Relaxed point defects in LiMg6ScO8 (P4/mmm)

Each is one defect in a periodic cell, named by the atoms that it adds and removes. Nearby atoms may have rearranged, and its site needn't be the most stable one. Unless it was free, the lattice is the bulk crystal's, which may come from another functional.

Mg in place of one Sc atom (Li18Mg109O144Sc17, charge -1), relaxed in r2SCAN:
288
Lattice="0 12.6062 -8.529 12.6062 0 -8.529 -12.6062 0 -8.529" pbc="T T T"
Mg 0.004 10.51 -23.435
O -0.006 12.6 -23.382
Mg 0.002 8.404 -21.321
Mg -2.099 10.507 -21.323
O -0.001 10.504 -21.321
Mg 2.101 10.512 -21.33
O -2.102 12.605 -21.321
O 2.101 12.604 -21.322
O -0.007 4.209 -19.262
O -4.202 8.404 -19.263
O -0.002 8.406 -19.264
O 4.204 8.406 -19.263
O -8.397 12.599 -19.262
O -4.201 12.604 -19.264
O 8.403 12.604 -19.264
O -2.103 6.305 -19.186
Mg 0.004 6.299 -19.207
O 2.101 6.306 -19.189
Mg -2.1 8.404 -19.208
Mg 2.101 8.402 -19.204
O -6.301 10.503 -19.186
Mg -4.203 10.506 -19.208
O -2.101 10.506 -19.187
Mg 0.002 10.507 -19.213
O 2.101 10.507 -19.187
Mg 4.2 10.506 -19.212
O 6.303 10.505 -19.187
Li 0.034 0.035 -17.053
Sc -2.067 2.101 -17.057
O -0.009 2.101 -17.056
O -2.106 4.207 -17.057
Li 0.031 4.17 -17.059
O 2.101 4.211 -17.055
Li 4.169 4.171 -17.053
Sc -6.303 6.303 -17.056
O -4.206 6.304 -17.056
Sc -2.098 6.3 -17.056
O -0.005 6.31 -17.057
Sc 2.101 6.269 -17.058
O 4.207 6.309 -17.056
Sc 6.3 6.3 -17.056
O -6.302 8.401 -17.056
Li -4.202 8.404 -17.056
O -2.102 8.408 -17.056
Li 0.004 8.401 -17.056
O 2.101 8.41 -17.057
Li 4.198 8.401 -17.056
O 6.304 8.408 -17.056
Li 8.404 8.404 -17.056
Sc -10.505 10.54 -17.057
O -8.399 10.499 -17.057
Sc -6.307 10.509 -17.056
O -4.199 10.505 -17.056
Sc -2.101 10.505 -17.056
O 0 10.506 -17.056
Sc 2.101 10.501 -17.057
O 4.202 10.506 -17.056
Sc 6.303 10.505 -17.056
O 8.401 10.505 -17.056
Sc 10.509 10.509 -17.056
O -10.506 12.598 -17.056
O -6.297 12.601 -17.057
O 10.498 12.602 -17.057
Mg -2.096 0.004 -14.906
Mg 2.102 0.034 -14.946
Mg -4.199 2.101 -14.91
O -2.103 2.101 -14.926
Mg 0.034 2.102 -14.946
O 2.101 2.101 -14.931
Mg 4.168 2.101 -14.946
Mg -6.304 4.2 -14.9
Mg -2.096 4.198 -14.906
O -0.006 4.208 -14.852
Mg 2.101 4.168 -14.946
O 4.208 4.209 -14.853
Mg 6.299 4.198 -14.905
Mg -8.406 6.302 -14.9
O -6.303 6.303 -14.925
Mg -4.201 6.302 -14.904
O -2.103 6.305 -14.926
Mg 0.004 6.299 -14.906
O 2.101 6.305 -14.926
Mg 4.198 6.299 -14.906
O 6.305 6.305 -14.926
Mg 8.403 6.302 -14.904
Mg -10.505 8.407 -14.91
Mg -6.304 8.405 -14.904
Mg -2.1 8.404 -14.904
Mg 2.101 8.401 -14.91
Mg 6.302 8.403 -14.904
Mg 10.506 8.405 -14.904
O -10.505 10.503 -14.926
Mg -8.408 10.51 -14.906
O -6.301 10.503 -14.926
Mg -4.203 10.506 -14.904
O -2.101 10.506 -14.926
Mg 0.002 10.506 -14.9
O 2.101 10.507 -14.927
Mg 4.2 10.506 -14.9
O 6.303 10.505 -14.925
Mg 8.405 10.506 -14.904
O 10.503 10.504 -14.926
O -8.398 12.6 -14.852
O -4.203 4.204 -14.85
O -8.402 8.403 -14.85
O -4.202 8.404 -14.85
O -0.002 8.405 -14.849
O 4.204 8.406 -14.85
O 8.404 8.404 -14.85
O -4.201 12.605 -14.849
O 8.403 12.605 -14.849
Mg -4.202 0.002 -12.792
Mg 0.005 0.005 -12.802
Mg 4.197 0.005 -12.802
O -8.402 2.101 -12.788
Mg -6.31 2.101 -12.784
O -4.202 2.101 -12.792
Mg -2.094 2.101 -12.801
O -0.002 2.101 -12.793
Mg 2.101 2.101 -12.823
O 4.204 2.101 -12.792
Mg 6.296 2.101 -12.801
O -10.505 4.204 -12.788
Mg -8.409 4.197 -12.784
O -6.302 4.204 -12.792
Mg -4.202 4.2 -12.792
O -2.102 4.203 -12.792
Mg 0.005 4.197 -12.802
O 2.101 4.204 -12.792
Mg 4.197 4.197 -12.802
O 6.304 4.203 -12.792
Mg 8.404 4.2 -12.792
O 10.504 4.204 -12.792
Mg -10.505 6.297 -12.784
O -8.402 6.305 -12.792
Mg -6.305 6.302 -12.789
O -4.202 6.304 -12.792
Mg -2.099 6.301 -12.794
O -0.001 6.304 -12.792
Mg 2.101 6.296 -12.801
O 4.203 6.304 -12.792
Mg 6.301 6.301 -12.794
O 8.404 6.304 -12.792
Mg 10.507 6.302 -12.789
O 12.605 6.304 -12.792
O -10.505 8.404 -12.792
Mg -8.406 8.404 -12.792
O -6.302 8.405 -12.792
Mg -4.202 8.404 -12.792
O -2.102 8.404 -12.792
Mg 0.002 8.404 -12.792
O 2.101 8.404 -12.792
Mg 4.2 8.404 -12.792
O 6.304 8.404 -12.792
Mg 8.404 8.404 -12.792
O 10.504 8.404 -12.792
O -8.403 10.504 -12.792
Mg -6.305 10.507 -12.794
O -4.202 10.505 -12.792
Mg -2.1 10.507 -12.789
O -0.002 10.504 -12.792
Mg 2.101 10.512 -12.784
O 4.204 10.504 -12.792
Mg 6.301 10.507 -12.789
O 8.404 10.505 -12.792
O -2.102 12.605 -12.792
O 2.101 12.604 -12.789
O 6.304 12.605 -12.792
Mg -6.308 0.004 -10.678
Mg -2.1 0.002 -10.684
O 0 0 -10.736
Mg 2.101 0.003 -10.687
O 4.202 0 -10.736
Mg 6.302 0.002 -10.684
O -10.505 2.102 -10.656
O -6.3 2.101 -10.66
Mg -4.204 2.101 -10.675
O -2.099 2.101 -10.658
Mg 0.003 2.101 -10.687
O 2.101 2.101 -10.658
Mg 4.199 2.101 -10.687
O 6.302 2.101 -10.658
Mg 8.407 2.101 -10.675
O 10.503 2.101 -10.659
O -8.397 4.209 -10.734
Mg -6.308 4.198 -10.678
O -4.201 4.204 -10.734
Mg -2.1 4.2 -10.684
O 0 4.202 -10.736
Mg 2.101 4.199 -10.687
O 4.202 4.202 -10.735
Mg 6.302 4.2 -10.683
O 8.403 4.204 -10.734
Mg 10.509 4.198 -10.678
Mg -8.408 6.298 -10.678
O -6.301 6.305 -10.657
Mg -4.203 6.302 -10.679
O -2.101 6.303 -10.658
Mg 0.002 6.302 -10.684
O 2.101 6.301 -10.658
Mg 4.2 6.302 -10.684
O 6.303 6.303 -10.658
Mg 8.405 6.302 -10.679
Mg -6.304 8.403 -10.679
O -4.202 8.404 -10.734
Mg -2.1 8.405 -10.679
O -0.002 8.403 -10.735
Mg 2.101 8.407 -10.675
O 4.204 8.403 -10.734
Mg 6.302 8.405 -10.679
Mg -4.201 10.506 -10.679
O -2.103 10.503 -10.657
Mg 0.004 10.51 -10.678
O 2.101 10.502 -10.659
Mg 4.198 10.51 -10.678
O -0.007 12.6 -10.734
Mg -8.437 2.102 -10.637
Mg -10.505 4.169 -10.637
Li -8.435 0.033 -8.53
Li -4.205 0.004 -8.527
O -2.1 0 -8.527
Li 0.001 0.001 -8.528
O 2.101 0.001 -8.527
Li 4.201 0.001 -8.528
O 6.303 0 -8.527
Li 8.407 0.004 -8.527
Mg -10.505 2.102 -8.53
O -8.396 2.101 -8.526
Sc -6.337 2.101 -8.529
O -4.197 2.101 -8.528
Sc -2.105 2.101 -8.528
O 0.001 2.101 -8.527
Sc 2.101 2.101 -8.53
O 4.201 2.101 -8.526
Sc 6.308 2.101 -8.528
O 8.399 2.101 -8.528
O -6.297 4.207 -8.527
Li -4.205 4.198 -8.527
O -2.1 4.202 -8.527
Li 0.001 4.201 -8.528
O 2.101 4.201 -8.526
Li 4.201 4.201 -8.528
O 6.302 4.202 -8.527
Li 8.407 4.198 -8.527
O -4.199 6.304 -8.527
Sc -2.101 6.303 -8.527
O 0 6.303 -8.527
Sc 2.101 6.308 -8.528
O 4.202 6.303 -8.527
O -2.102 8.401 -8.527
Li 0.004 8.407 -8.528
O 2.101 8.399 -8.528
Li 4.198 8.408 -8.527
O -0.005 10.498 -8.528
Mg -6.308 0.004 -6.376
Mg -2.1 0.002 -6.371
Mg 2.101 0.003 -6.366
Mg 6.302 0.002 -6.371
O -6.302 2.101 -6.397
Mg -4.205 2.101 -6.38
O -2.099 2.101 -6.398
Mg 0.003 2.101 -6.366
O 2.101 2.101 -6.401
Mg 4.199 2.101 -6.366
O 6.301 2.101 -6.398
Mg -2.1 4.2 -6.371
Mg 2.101 4.199 -6.366
O -2.101 6.303 -6.397
Mg 0.002 6.302 -6.371
O 2.101 6.301 -6.398
O 0 0 -6.32
O 4.202 0 -6.32
O -4.201 4.204 -6.321
O 0 4.202 -6.32
O 4.202 4.202 -6.321
O -0.002 8.403 -6.32
O -6.302 -0.001 -4.262
Mg -4.203 0.002 -4.263
Mg 0.005 0.005 -4.255
Mg 4.197 0.005 -4.254
O -4.202 2.101 -4.263
Mg -2.095 2.101 -4.255
O -0.002 2.101 -4.26
Mg 0.005 4.197 -4.254
Mg 2.101 2.101 -4.236
Mg -2.096 0.004 -2.149
Mg 2.101 0.034 -2.109
Mg 0.034 2.101 -2.109
